Relaxed crystal structures

ZrRu2O5 (C2/m), relaxed in r2SCAN:
{"group": "C2/m", "cell": {"a": 14.788, "b": 3.191, "c": 4.003, "beta": 102.3}, "sites": [["Zr", "2a", 0, 0, 0], ["Ru", "4i", 0.1946, 0, 0.1713], ["O", "2c", 0, 0, 0.5], ["O", "4i", 0.2146, 0, 0.6879], ["O", "4i", 0.3942, 0, 0.9125]]}

ZrRu2O5 (C2/c), relaxed in r2SCAN:
{"group": "C2/c", "cell": {"a": 9.721, "b": 5.228, "c": 7.639, "beta": 109.9}, "sites": [["Zr", "4a", 0, 0, 0], ["Ru", "8f", 0.1138, 0.4995, 0.2107], ["O", "8f", 0.0929, 0.3463, 0.9502], ["O", "8f", 0.1974, 0.8352, 0.1593], ["O", "4e", 0, 0.1729, 0.25]]}

ZrRu2O5 (Pmn21), relaxed in r2SCAN:
{"group": "Pmn2_1", "cell": {"a": 3.169, "b": 63.236, "c": 4.609}, "sites": [["Zr", "2a", 0, 0.0202, -0.0025], ["Zr", "2a", 0.5, 0.0607, 0.4975], ["Zr", "2a", 0, 0.1012, -0.0023], ["Zr", "2a", 0.5, 0.1417, 0.4979], ["Zr", "2a", 0, 0.1822, 0], ["Ru", "2a", 0.5, 0.2204, 0.4995], ["Ru", "2a", 0, 0.2547, 0.0044], ["Ru", "2a", 0.5, 0.2891, 0.5036], ["Ru", "2a", 0, 0.3236, 0.0036], ["Ru", "2a", 0.5, 0.358, 0.504], ["Ru", "2a", 0, 0.3925, 0.002], ["Ru", "2a", 0.5, 0.4267, 0.5095], ["Ru", "2a", 0, 0.4663, 0.9584], ["Ru", "2a", 0.5, 0.4703, 0.5178], ["Ru", "2a", 0, 0.5003, 0.6429], ["O", "2a", 0.5, 0.0056, 0.2111], ["O", "2a", 0.5, 0.0348, 0.7837], ["O", "2a", 0, 0.0461, 0.2837], ["O", "2a", 0, 0.0753, 0.7109], ["O", "2a", 0.5, 0.0866, 0.2108], ["O", "2a", 0.5, 0.1158, 0.784], ["O", "2a", 0, 0.127, 0.2842], ["O", "2a", 0, 0.1564, 0.7081], ["O", "2a", 0.5, 0.1672, 0.205], ["O", "2a", 0.5, 0.1974, 0.7925], ["O", "2a", 0, 0.2061, 0.3154], ["O", "2a", 0, 0.2336, 0.6954], ["O", "2a", 0.5, 0.241, 0.1959], ["O", "2a", 0.5, 0.2684, 0.8152], ["O", "2a", 0, 0.2754, 0.3148], ["O", "2a", 0, 0.303, 0.6927], ["O", "2a", 0.5, 0.3098, 0.1924], ["O", "2a", 0.5, 0.3374, 0.8141], ["O", "2a", 0, 0.3442, 0.3138], ["O", "2a", 0, 0.3718, 0.693], ["O", "2a", 0.5, 0.3788, 0.1933], ["O", "2a", 0.5, 0.4059, 0.8128], ["O", "2a", 0, 0.4138, 0.3087], ["O", "2a", 0, 0.4391, 0.7165], ["O", "2a", 0.5, 0.4509, 0.1927]]}

ZrRu2O5 (P21/c), relaxed in r2SCAN:
{"group": "P2_1/c", "cell": {"a": 27.262, "b": 4.965, "c": 5.334, "beta": 95.85}, "sites": [["Zr", "4e", 0.052, 0.0344, 0.1935], ["Zr", "4e", 0.1399, 0.9704, 0.7543], ["Ru", "4e", 0.2398, 0.009, 0.1396], ["Ru", "4e", 0.3275, -0.0059, 0.4792], ["Ru", "4e", 0.4188, 0.0162, 0.8686], ["Ru", "4e", 0.5028, 0.5781, 0.2139], ["O", "4e", 0.0101, 0.2934, 0.3731], ["O", "4e", 0.0868, 0.7465, 0.4414], ["O", "4e", 0.1044, 0.2417, 0.4951], ["O", "4e", 0.175, 0.6644, 0.6079], ["O", "4e", 0.2088, 0.3069, 0.3271], ["O", "4e", 0.2633, 0.6995, 0.9506], ["O", "4e", 0.3029, 0.3011, 0.6627], ["O", "4e", 0.353, 0.6811, 0.2994], ["O", "4e", 0.3928, 0.3199, 1.0402], ["O", "4e", 0.4425, 0.6805, 0.6919]]}

ZrRu2O5 (P21/c), relaxed in r2SCAN:
{"group": "P2_1/c", "cell": {"a": 25.31, "b": 5.207, "c": 5.339, "beta": 94.47}, "sites": [["Zr", "4e", 0.0556, 0.039, 0.1871], ["Zr", "4e", 0.1458, 0.9622, 0.7376], ["Ru", "4e", 0.2511, 0.007, 0.1087], ["Ru", "4e", 0.3041, 0.0035, 0.7521], ["Ru", "4e", 0.3985, 0.5015, 0.6526], ["Ru", "4e", 0.453, 0.5017, 0.2979], ["O", "4e", 0.0147, 0.3357, 0.3369], ["O", "4e", 0.0892, 0.7546, 0.4395], ["O", "4e", 0.1116, 0.2376, 0.4787], ["O", "4e", 0.1804, 0.6472, 0.6018], ["O", "4e", 0.2234, 0.342, 0.2635], ["O", "4e", 0.278, 0.6806, 0.9316], ["O", "4e", 0.3263, 0.1656, 0.0962], ["O", "4e", 0.3766, 0.84, 0.8048], ["O", "4e", 0.4259, 0.1793, 0.4755], ["O", "4e", 0.4743, 0.6616, 0.6464]]}

ZrRu2O5 (Cmcm), relaxed in r2SCAN:
{"group": "Cmcm", "cell": {"a": 4.012, "b": 9.833, "c": 10.066}, "sites": [["Zr", "4c", 0, 0.1972, 0.25], ["Ru", "8f", 0, 0.1456, 0.5537], ["O", "4c", 0, 0.7596, 0.25], ["O", "8f", 0, 0.0444, 0.12], ["O", "8f", 0, 0.3293, 0.0615]]}

ZrRu2O5 (Pnma), relaxed in r2SCAN:
{"group": "Pnma", "cell": {"a": 5.544, "b": 11.774, "c": 5.125}, "sites": [["Zr", "4c", 0.2112, 0.25, 0.0401], ["Ru", "8d", 0.1317, 0.085, 0.5057], ["O", "4c", 0.0751, 0.25, 0.652], ["O", "8d", 0.0704, 0.6451, 0.8142], ["O", "8d", 0.2088, 0.5676, 0.3563]]}

Ru2O3 (C2/c), relaxed in r2SCAN:
{"group": "C2/c", "cell": {"a": 10.133, "b": 5.257, "c": 5.402, "beta": 133.74}, "sites": [["Ru", "8f", 0.8928, 0.2521, 0.3154], ["O", "8f", 0.8512, 0.0965, 0.9139], ["O", "4e", 0, 0.5643, 0.25]]}
